Relaxed structures from a DFT study of Bi on Rh's site at the top of the slip by 1/6[11-2] on (111) in Rh (Fm-3m)

They can include metastable forms and reference structures, such as a clean host or a free molecule. Learned potentials proposed many of the starting structures, and made any amorphous part.

A guest at one site (BiRh119), relaxed in r2SCAN with the slip held:
120
Lattice="8.0634 -4.6554 0 0 9.3109 0 -0.5913 1.2104 22.0072" pbc="T T T"
Rh 5.377 -1.553 1.06
Rh 1.344 0.776 1.06
Rh 4.031 0.776 1.062
Rh 6.72 0.775 1.06
Rh -0.001 3.104 1.062
Rh 2.688 3.104 1.061
Rh 5.377 3.104 1.062
Rh 1.344 5.433 1.06
Rh 4.031 5.432 1.059
Rh 6.72 5.43 1.059
Rh -0.001 7.759 1.058
Rh 2.688 7.759 1.063
Rh 4.031 -0.777 3.247
Rh 0 1.553 3.246
Rh 5.376 1.553 3.246
Rh 1.344 3.88 3.248
Rh 4.033 3.88 3.246
Rh 5.376 6.207 3.25
Rh 1.345 8.533 3.245
Rh 6.718 -0.776 3.254
Rh 2.688 1.552 3.252
Rh 6.72 3.879 3.251
Rh 0 6.207 3.25
Rh 2.688 6.207 3.253
Rh 6.722 -2.332 5.445
Rh 2.688 -0.001 5.437
Rh 5.389 -0.006 5.424
Rh 1.343 2.328 5.438
Rh 4.035 2.328 5.436
Rh 6.718 2.322 5.443
Rh 0.005 4.653 5.445
Rh 2.69 4.672 5.423
Rh 5.37 4.656 5.442
Rh 1.342 6.987 5.445
Rh 4.032 6.989 5.444
Rh -0.017 9.301 5.416
Rh 5.384 -1.554 7.633
Rh 1.311 0.758 7.577
Rh 4.06 0.759 7.591
Rh 6.727 0.771 7.632
Rh 0.003 3.104 7.64
Rh 2.686 3.139 7.589
Rh 5.373 3.102 7.638
Rh 1.347 5.438 7.632
Rh 4.032 5.439 7.63
Rh 6.713 5.426 7.629
Rh -0.008 7.754 7.629
Rh 2.689 7.763 7.64
Rh 4.055 -0.839 9.839
Rh 6.709 -0.772 9.834
Rh -0.06 1.557 9.828
Rh 5.44 1.562 9.835
Rh 1.301 3.93 9.834
Rh 4.074 3.931 9.834
Rh 6.726 3.883 9.823
Rh 0.001 6.208 9.829
Rh 2.687 6.196 9.832
Rh 5.377 6.21 9.828
Rh 1.318 8.48 9.83
Bi 2.69 1.552 9.875
Rh 4.786 -1.902 12.131
Rh 7.468 -1.886 12.125
Rh 0.738 0.427 12.128
Rh 6.131 0.435 12.127
Rh 4.787 2.764 12.139
Rh 7.471 2.762 12.118
Rh 0.747 5.096 12.13
Rh 3.442 5.093 12.125
Rh 6.128 5.089 12.117
Rh 2.1 7.411 12.126
Rh 3.471 0.396 12.198
Rh 2.08 2.806 12.194
Rh 7.473 -3.443 14.307
Rh 3.438 -1.132 14.337
Rh 6.125 -1.119 14.311
Rh 2.095 1.21 14.319
Rh 4.792 1.214 14.327
Rh 7.47 1.214 14.31
Rh 0.739 3.543 14.335
Rh 3.447 3.541 14.327
Rh 6.134 3.542 14.313
Rh 2.093 5.864 14.31
Rh 4.786 5.863 14.31
Rh 0.756 8.194 14.307
Rh 6.129 -2.671 16.498
Rh 2.094 -0.343 16.504
Rh 4.787 -0.342 16.503
Rh 7.471 -0.34 16.499
Rh 0.751 1.985 16.503
Rh 3.441 1.986 16.502
Rh 6.13 1.989 16.504
Rh 2.097 4.316 16.504
Rh 4.787 4.315 16.504
Rh 7.47 4.313 16.496
Rh 0.752 6.643 16.498
Rh 3.44 6.64 16.499
Rh 4.784 -1.894 18.69
Rh 7.47 -1.892 18.69
Rh 0.752 0.434 18.689
Rh 3.441 0.434 18.691
Rh 6.129 0.434 18.691
Rh 2.097 2.762 18.691
Rh 4.784 2.763 18.691
Rh 7.473 2.763 18.69
Rh 0.752 5.09 18.69
Rh 3.441 5.09 18.691
Rh 6.129 5.09 18.691
Rh 2.096 7.417 18.692
Rh 7.471 -3.445 20.878
Rh 3.44 -1.117 20.88
Rh 6.129 -1.117 20.879
Rh 2.096 1.211 20.879
Rh 4.784 1.211 20.881
Rh 7.472 1.211 20.88
Rh 0.754 3.538 20.879
Rh 3.44 3.536 20.88
Rh 6.128 3.538 20.88
Rh 2.096 5.866 20.879
Rh 4.784 5.866 20.88
Rh 0.753 8.193 20.88

A guest at one site (BiRh119), relaxed in r2SCAN with the slip held:
120
Lattice="8.0634 -4.6554 0 0 9.3109 0 -0.5913 1.2104 22.0072" pbc="T T T"
Rh 5.375 -1.551 1.059
Rh 1.343 0.776 1.054
Rh 4.032 0.777 1.052
Rh 6.72 0.776 1.058
Rh 0 3.104 1.052
Rh 2.689 3.104 1.052
Rh 5.377 3.104 1.06
Rh 1.344 5.431 1.059
Rh 4.032 5.432 1.057
Rh 6.719 5.432 1.051
Rh 0 7.758 1.05
Rh 2.687 7.757 1.051
Rh 4.044 -0.783 3.229
Rh 6.725 -0.777 3.25
Rh -0.002 1.553 3.24
Rh 2.688 1.552 3.241
Rh 1.345 3.895 3.228
Rh 6.706 3.872 3.226
Rh 2.69 6.212 3.25
Rh 1.344 8.534 3.239
Rh 5.372 1.548 3.251
Rh 4.027 3.878 3.251
Rh -0.001 6.211 3.251
Rh 5.378 6.205 3.25
Rh 6.724 -2.329 5.45
Rh 2.716 -0.017 5.395
Rh 5.384 -0.007 5.441
Rh 6.712 2.323 5.44
Rh 1.344 2.364 5.394
Rh 0.001 4.663 5.443
Rh 2.687 4.665 5.441
Rh 5.368 4.651 5.439
Rh 1.345 6.986 5.45
Rh 4.04 6.981 5.444
Rh -0.031 9.292 5.391
Rh 4.029 2.325 5.45
Rh 5.375 -1.55 7.648
Rh 6.72 0.774 7.643
Rh 5.377 3.104 7.64
Rh -0.029 3.154 7.649
Rh 2.716 3.155 7.649
Rh 1.346 5.43 7.647
Rh 4.03 5.432 7.644
Rh 6.658 5.431 7.639
Rh -0.031 7.706 7.641
Bi 1.347 0.778 7.682
Rh 4.091 0.775 7.652
Rh 2.717 7.709 7.653
Rh 4.024 -0.769 9.844
Rh 6.71 -0.774 9.847
Rh 5.394 1.558 9.838
Rh 1.346 3.87 9.843
Rh 4.047 3.893 9.837
Rh 6.72 3.881 9.825
Rh -0.003 6.19 9.836
Rh 2.684 6.199 9.849
Rh 5.361 6.213 9.836
Rh -0.046 1.562 9.919
Rh 2.751 1.589 9.92
Rh 1.329 8.486 9.923
Rh 4.787 -1.891 12.123
Rh 0.76 0.441 12.148
Rh 3.438 0.422 12.145
Rh 6.123 0.441 12.122
Rh 2.084 2.766 12.146
Rh 4.775 2.759 12.12
Rh 7.476 2.763 12.11
Rh 0.754 5.092 12.123
Rh 3.443 5.081 12.123
Rh 6.131 5.093 12.11
Rh 7.468 -1.876 12.155
Rh 2.111 7.403 12.156
Rh 7.47 -3.446 14.312
Rh 3.443 -1.121 14.319
Rh 6.126 -1.114 14.308
Rh 2.097 1.21 14.316
Rh 4.785 1.211 14.308
Rh 7.472 1.213 14.301
Rh 0.751 3.542 14.318
Rh 3.442 3.539 14.308
Rh 6.128 3.539 14.299
Rh 2.098 5.864 14.309
Rh 4.786 5.864 14.301
Rh 0.75 8.191 14.311
Rh 6.126 -2.669 16.493
Rh 2.097 -0.343 16.497
Rh 4.785 -0.34 16.497
Rh 7.471 -0.339 16.495
Rh 0.753 1.986 16.496
Rh 3.442 1.988 16.495
Rh 6.129 1.987 16.491
Rh 2.097 4.313 16.496
Rh 4.785 4.314 16.492
Rh 7.47 4.313 16.492
Rh 0.752 6.641 16.495
Rh 3.441 6.64 16.496
Rh 4.785 -1.893 18.685
Rh 7.472 -1.893 18.683
Rh 0.751 0.435 18.682
Rh 3.44 0.435 18.686
Rh 6.129 0.435 18.686
Rh 2.096 2.761 18.684
Rh 4.784 2.762 18.685
Rh 7.472 2.762 18.684
Rh 0.753 5.091 18.685
Rh 3.442 5.09 18.686
Rh 6.127 5.09 18.683
Rh 2.096 7.417 18.685
Rh 7.472 -3.445 20.872
Rh 3.442 -1.118 20.873
Rh 6.127 -1.117 20.875
Rh 2.095 1.211 20.872
Rh 4.786 1.21 20.874
Rh 7.473 1.211 20.874
Rh 0.753 3.538 20.872
Rh 3.441 3.538 20.876
Rh 6.127 3.538 20.872
Rh 2.096 5.867 20.873
Rh 4.784 5.865 20.874
Rh 0.752 8.192 20.875

A guest at one site (BiRh119), relaxed in r2SCAN with the slip held:
120
Lattice="8.0634 -4.6554 0 0 9.3109 0 -0.5913 1.2104 22.0072" pbc="T T T"
Rh 1.344 0.774 1.042
Rh 4.044 0.768 1.033
Rh -0.002 3.105 1.043
Rh 2.69 3.104 1.043
Rh 1.344 5.449 1.032
Rh 6.706 5.423 1.032
Rh 5.378 -1.556 1.056
Rh 6.725 0.775 1.057
Rh 5.373 3.099 1.056
Rh 4.027 5.43 1.056
Rh -0.002 7.764 1.056
Rh 2.69 7.764 1.057
Rh 4.041 -0.78 3.249
Rh -0.034 1.532 3.191
Rh 2.72 1.533 3.193
Rh 1.344 3.92 3.191
Rh 6.711 3.876 3.249
Rh 0.001 6.217 3.249
Rh 2.688 6.216 3.249
Rh 5.367 6.202 3.248
Rh 6.722 -0.778 3.254
Rh 5.384 1.546 3.25
Rh 4.03 3.877 3.255
Rh 1.344 8.537 3.254
Rh 6.66 -2.326 5.457
Rh 2.719 -0.052 5.459
Rh 5.375 0 5.457
Bi 1.341 2.326 5.455
Rh 4.092 2.329 5.46
Rh 6.72 2.328 5.458
Rh -0.03 4.708 5.455
Rh 2.719 4.707 5.457
Rh 5.375 4.655 5.458
Rh 1.344 6.983 5.458
Rh 4.032 6.983 5.457
Rh -0.03 9.259 5.458
Rh 5.367 -1.544 7.66
Rh 1.344 0.738 7.723
Rh 4.029 0.777 7.657
Rh 6.711 0.779 7.662
Rh -0.03 3.121 7.722
Rh 2.72 3.123 7.718
Rh 5.384 3.109 7.661
Rh 1.344 5.429 7.656
Rh 4.04 5.436 7.661
Rh 6.722 5.433 7.655
Rh 0.001 7.748 7.661
Rh 2.686 7.75 7.663
Rh 4.025 -0.776 9.841
Rh 5.374 1.558 9.845
Rh 6.725 3.88 9.839
Rh -0.005 6.202 9.841
Rh 2.692 6.203 9.845
Rh 5.379 6.212 9.838
Rh 6.708 -0.765 9.872
Rh -0.009 1.547 9.862
Rh 2.691 1.55 9.858
Rh 1.343 3.883 9.858
Rh 4.045 3.888 9.87
Rh 1.349 8.518 9.873
Rh 4.786 -1.894 12.118
Rh 7.473 -1.891 12.132
Rh 0.755 0.434 12.133
Rh 3.442 0.433 12.127
Rh 6.126 0.435 12.123
Rh 2.095 2.762 12.127
Rh 4.785 2.762 12.129
Rh 7.471 2.763 12.118
Rh 0.753 5.092 12.128
Rh 3.44 5.09 12.129
Rh 6.128 5.09 12.116
Rh 2.094 7.415 12.123
Rh 7.47 -3.446 14.303
Rh 3.44 -1.118 14.299
Rh 6.127 -1.117 14.303
Rh 2.098 1.21 14.304
Rh 4.785 1.211 14.304
Rh 7.471 1.21 14.299
Rh 0.754 3.538 14.304
Rh 3.441 3.539 14.303
Rh 6.129 3.539 14.3
Rh 2.097 5.866 14.303
Rh 4.785 5.867 14.301
Rh 0.753 8.193 14.304
Rh 6.128 -2.669 16.488
Rh 2.097 -0.342 16.489
Rh 4.785 -0.342 16.49
Rh 7.473 -0.341 16.487
Rh 0.752 1.986 16.487
Rh 3.44 1.987 16.49
Rh 6.129 1.986 16.488
Rh 2.096 4.314 16.489
Rh 4.784 4.314 16.488
Rh 7.472 4.314 16.489
Rh 0.752 6.643 16.489
Rh 3.44 6.642 16.488
Rh 4.783 -1.894 18.678
Rh 7.472 -1.894 18.676
Rh 0.753 0.434 18.68
Rh 3.442 0.434 18.679
Rh 6.127 0.435 18.679
Rh 2.096 2.762 18.676
Rh 4.786 2.761 18.678
Rh 7.473 2.764 18.678
Rh 0.753 5.09 18.677
Rh 3.441 5.09 18.68
Rh 6.126 5.089 18.677
Rh 2.096 7.419 18.677
Rh 7.472 -3.446 20.862
Rh 3.44 -1.118 20.87
Rh 6.128 -1.117 20.864
Rh 2.097 1.21 20.863
Rh 4.785 1.21 20.872
Rh 7.472 1.211 20.864
Rh 0.753 3.539 20.867
Rh 3.441 3.539 20.864
Rh 6.128 3.538 20.87
Rh 2.097 5.866 20.863
Rh 4.784 5.865 20.872
Rh 0.752 8.194 20.872

A guest at one site (BiRh119), relaxed in r2SCAN with the slip held:
120
Lattice="8.0634 -4.6554 0 0 9.3109 0 -0.5913 1.2104 22.0072" pbc="T T T"
Rh 1.311 0.756 0.998
Rh 4.063 0.756 0.998
Rh 2.688 3.143 0.997
Rh 5.385 -1.555 1.054
Rh 6.728 0.77 1.054
Rh 0.003 3.102 1.058
Rh 5.373 3.102 1.059
Rh 1.345 5.441 1.053
Rh 4.031 5.441 1.053
Rh 6.711 5.426 1.054
Rh -0.009 7.755 1.053
Rh 2.688 7.762 1.058
Rh 4.062 -0.828 3.264
Rh 6.719 -0.776 3.262
Rh -0.062 1.552 3.26
Bi 2.688 1.553 3.261
Rh 5.438 1.552 3.263
Rh 1.313 3.932 3.26
Rh 4.063 3.932 3.262
Rh 6.72 3.879 3.262
Rh 0 6.207 3.262
Rh 2.688 6.207 3.262
Rh 5.375 6.207 3.262
Rh 1.313 8.483 3.261
Rh 6.712 -2.322 5.471
Rh 2.689 -0.04 5.528
Rh 5.373 0.001 5.467
Rh 1.313 2.347 5.527
Rh 4.064 2.346 5.529
Rh 6.727 2.334 5.472
Rh -0.01 4.66 5.47
Rh 2.687 4.653 5.465
Rh 5.384 4.659 5.471
Rh 1.345 6.975 5.471
Rh 4.031 6.973 5.471
Rh 0.002 9.313 5.466
Rh 5.37 -1.551 7.66
Rh 1.344 0.776 7.673
Rh 4.033 0.775 7.674
Rh 6.716 0.78 7.66
Rh -0.015 3.111 7.683
Rh 2.687 3.106 7.674
Rh 5.393 3.114 7.685
Rh 1.341 5.426 7.659
Rh 4.033 5.426 7.66
Rh 6.723 5.436 7.66
Rh 2.687 7.741 7.685
Rh 0.006 7.76 7.66
Rh 4.032 -0.778 9.848
Rh 6.719 -0.776 9.84
Rh -0.001 1.55 9.848
Rh 2.689 1.552 9.846
Rh 5.377 1.552 9.848
Rh 1.343 3.88 9.848
Rh 6.721 3.881 9.839
Rh 0.001 6.207 9.842
Rh 2.687 6.206 9.841
Rh 5.376 6.208 9.842
Rh 1.342 8.534 9.85
Rh 4.033 3.881 9.85
Rh 4.785 -1.894 12.119
Rh 7.471 -1.892 12.12
Rh 0.751 0.434 12.12
Rh 3.44 0.434 12.12
Rh 6.129 0.434 12.118
Rh 2.096 2.761 12.118
Rh 4.785 2.763 12.119
Rh 7.472 2.762 12.116
Rh 0.752 5.092 12.119
Rh 3.441 5.091 12.118
Rh 6.129 5.089 12.118
Rh 2.097 7.417 12.121
Rh 7.471 -3.445 14.296
Rh 3.44 -1.118 14.298
Rh 6.13 -1.117 14.298
Rh 2.096 1.21 14.295
Rh 4.784 1.21 14.297
Rh 7.472 1.211 14.297
Rh 0.754 3.539 14.295
Rh 3.439 3.537 14.295
Rh 6.128 3.538 14.296
Rh 2.097 5.866 14.296
Rh 4.785 5.866 14.297
Rh 0.753 8.193 14.297
Rh 6.128 -2.67 16.482
Rh 2.096 -0.342 16.484
Rh 4.786 -0.341 16.483
Rh 7.471 -0.341 16.484
Rh 0.753 1.986 16.481
Rh 3.44 1.986 16.481
Rh 6.129 1.986 16.482
Rh 2.097 4.315 16.481
Rh 4.785 4.314 16.484
Rh 7.47 4.314 16.481
Rh 0.753 6.643 16.482
Rh 3.44 6.643 16.481
Rh 4.784 -1.893 18.675
Rh 7.471 -1.893 18.669
Rh 0.752 0.433 18.668
Rh 3.44 0.433 18.668
Rh 6.129 0.434 18.677
Rh 2.096 2.763 18.671
Rh 4.785 2.763 18.668
Rh 7.472 2.762 18.675
Rh 0.752 5.09 18.669
Rh 3.441 5.091 18.668
Rh 6.128 5.09 18.676
Rh 2.097 7.418 18.676
Rh 7.457 -3.453 20.844
Rh 4.798 1.203 20.845
Rh 2.097 5.882 20.844
Rh 3.443 -1.112 20.869
Rh 6.131 -1.122 20.868
Rh 2.097 1.21 20.855
Rh 7.478 1.209 20.868
Rh 0.751 3.539 20.856
Rh 3.442 3.539 20.856
Rh 6.125 3.533 20.869
Rh 4.779 5.864 20.868
Rh 0.75 8.199 20.869

A guest at one site (BiRh119), relaxed in r2SCAN with the slip held:
120
Lattice="8.0634 -4.6554 0 0 9.3109 0 -0.5913 1.2104 22.0072" pbc="T T T"
Rh 5.376 -1.551 1.067
Rh 8.032 -1.499 1.065
Bi 1.344 0.775 1.067
Rh 4.093 0.776 1.068
Rh 6.721 0.776 1.066
Rh 5.376 3.104 1.067
Rh 8.033 3.052 1.067
Rh 2.718 3.156 1.066
Rh 1.344 5.432 1.066
Rh 4.031 5.431 1.066
Rh 6.658 5.432 1.066
Rh 2.719 7.707 1.069
Rh 4.029 -0.775 3.271
Rh 6.709 -0.772 3.274
Rh -0.031 1.571 3.331
Rh 2.723 1.572 3.332
Rh 5.384 1.557 3.275
Rh 1.343 3.877 3.269
Rh 4.041 3.883 3.275
Rh 6.721 3.881 3.27
Rh 0.001 6.198 3.275
Rh 2.687 6.197 3.275
Rh 5.367 6.214 3.274
Rh 1.344 8.496 3.332
Rh 6.706 -2.321 5.491
Rh 2.69 -0.001 5.481
Rh 5.372 0.004 5.469
Rh 1.344 2.329 5.482
Rh 4.045 2.336 5.493
Rh 6.725 2.328 5.469
Rh -0.003 4.651 5.468
Rh 2.69 4.65 5.469
Rh 5.379 4.66 5.468
Rh 1.344 6.966 5.492
Rh 4.026 6.984 5.469
Rh -0.002 9.311 5.482
Rh 5.375 -1.552 7.657
Rh 1.345 0.776 7.662
Rh 4.033 0.776 7.666
Rh 6.72 0.776 7.66
Rh 0 3.105 7.664
Rh 2.689 3.105 7.666
Rh 5.375 3.103 7.657
Rh 1.344 5.43 7.658
Rh 4.031 5.431 7.659
Rh 6.719 5.431 7.665
Rh -0.002 7.758 7.666
Rh 2.689 7.758 7.665
Rh 4.031 -0.778 9.838
Rh 6.718 -0.775 9.839
Rh 0.002 1.552 9.839
Rh 2.689 1.552 9.84
Rh 5.376 1.553 9.84
Rh 1.342 3.879 9.838
Rh 4.033 3.88 9.841
Rh 6.72 3.881 9.838
Rh 0.001 6.205 9.841
Rh 2.688 6.206 9.84
Rh 5.375 6.208 9.839
Rh 1.344 8.535 9.839
Rh 4.785 -1.893 12.113
Rh 7.472 -1.894 12.111
Rh 0.751 0.435 12.11
Rh 3.44 0.436 12.115
Rh 6.129 0.434 12.112
Rh 2.097 2.761 12.113
Rh 4.784 2.762 12.114
Rh 7.472 2.762 12.113
Rh 0.753 5.09 12.113
Rh 3.44 5.09 12.112
Rh 6.128 5.09 12.112
Rh 2.097 7.419 12.113
Rh 7.472 -3.446 14.289
Rh 3.442 -1.118 14.29
Rh 6.126 -1.117 14.292
Rh 2.096 1.211 14.289
Rh 4.786 1.21 14.29
Rh 7.473 1.212 14.29
Rh 0.753 3.538 14.288
Rh 3.442 3.539 14.293
Rh 6.127 3.538 14.289
Rh 2.096 5.867 14.289
Rh 4.783 5.865 14.29
Rh 0.753 8.192 14.292
Rh 6.128 -2.669 16.472
Rh 2.096 -0.342 16.473
Rh 4.785 -0.342 16.481
Rh 7.472 -0.341 16.472
Rh 0.752 1.987 16.475
Rh 3.441 1.987 16.473
Rh 6.128 1.986 16.479
Rh 2.097 4.315 16.473
Rh 4.784 4.313 16.481
Rh 7.472 4.313 16.472
Rh 0.753 6.642 16.48
Rh 3.44 6.642 16.479
Rh 3.454 0.427 18.65
Rh 0.752 5.107 18.649
Rh 6.114 5.081 18.649
Rh 4.788 -1.898 18.673
Rh 7.47 -1.893 18.66
Rh 0.752 0.433 18.66
Rh 6.134 0.434 18.673
Rh 2.098 2.762 18.66
Rh 4.781 2.758 18.674
Rh 7.47 2.768 18.673
Rh 3.435 5.089 18.673
Rh 2.099 7.423 18.674
Rh 7.439 -3.464 20.81
Rh 2.129 1.193 20.81
Rh 0.753 3.578 20.81
Rh 3.45 -1.122 20.866
Rh 6.131 -1.119 20.871
Rh 4.793 1.204 20.867
Rh 7.473 1.22 20.866
Rh 3.438 3.536 20.872
Rh 6.119 3.534 20.866
Rh 2.096 5.874 20.866
Rh 4.775 5.86 20.866
Rh 0.753 8.196 20.872
